Relaxed surfaces of La15Pt44B16 (I4/mmm)

Miller indices refer to the conventional cell with roughly a = 4.0 Å, c = 154.2 Å. A slab's termination, or an adsorbate's site, needn't be the most stable one. Unless it was free, the lattice is the bulk crystal's, which may come from another functional.

A (001) slab (16 B, 15 La and 44 Pt atoms), relaxed in r2SCAN with the first 65 atoms held:
75
Lattice="4.036 0 0 0 4.036 0 0 0 90.6108" pbc="T T F"
Pt 2.018 0 12.657
Pt 0 2.018 12.657
Pt 0 0 14.752
La 2.018 2.018 15.361
B 0 0 16.891
Pt 2.018 0 17.847
Pt 0 2.018 17.847
Pt 0 0 19.915
La 2.018 2.018 20.492
B 0 0 22.043
Pt 2.018 0 22.989
Pt 0 2.018 22.989
Pt 0 0 25.058
La 2.018 2.018 25.638
B 0 0 27.186
Pt 2.018 0 28.134
Pt 0 2.018 28.134
Pt 0 0 30.206
La 2.018 2.018 30.777
B 0 0 32.334
Pt 2.018 0 33.277
Pt 0 2.018 33.277
Pt 0 0 35.346
La 2.018 2.018 35.916
B 0 0 37.473
Pt 2.018 0 38.422
Pt 0 2.018 38.422
Pt 0 0 40.495
La 2.018 2.018 41.046
B 0 0 42.617
Pt 2.018 0 43.561
Pt 0 2.018 43.561
Pt 0 0 45.641
La 2.018 2.018 46.134
B 0 0 47.752
Pt 2.018 0 48.771
Pt 0 2.018 48.771
B 2.018 2.018 49.791
La 0 0 51.409
Pt 2.018 2.018 51.901
Pt 2.018 0 53.982
Pt 0 2.018 53.982
B 2.018 2.018 54.926
La 0 0 56.496
Pt 2.018 2.018 57.048
Pt 2.018 0 59.12
Pt 0 2.018 59.12
B 2.018 2.018 60.069
La 0 0 61.627
Pt 2.018 2.018 62.197
Pt 2.018 0 64.265
Pt 0 2.018 64.265
B 2.018 2.018 65.209
La 0 0 66.766
Pt 2.018 2.018 67.336
Pt 2.018 0 69.408
Pt 0 2.018 69.408
B 2.018 2.018 70.357
La 0 0 71.905
Pt 2.018 2.018 72.485
Pt 2.018 0 74.554
Pt 0 2.018 74.554
B 2.018 2.018 75.5
La 0 0 77.05
Pt 2.018 2.018 77.628
Pt 2.018 0 7.887
Pt 0 2.018 7.887
B 0 0 8.431
La 2.018 2.018 10.188
B 0 0 11.832
Pt 2.018 0 79.736
Pt 0 2.018 79.736
B 2.018 2.018 80.603
La 0 0 82.207
Pt 2.018 2.018 82.714
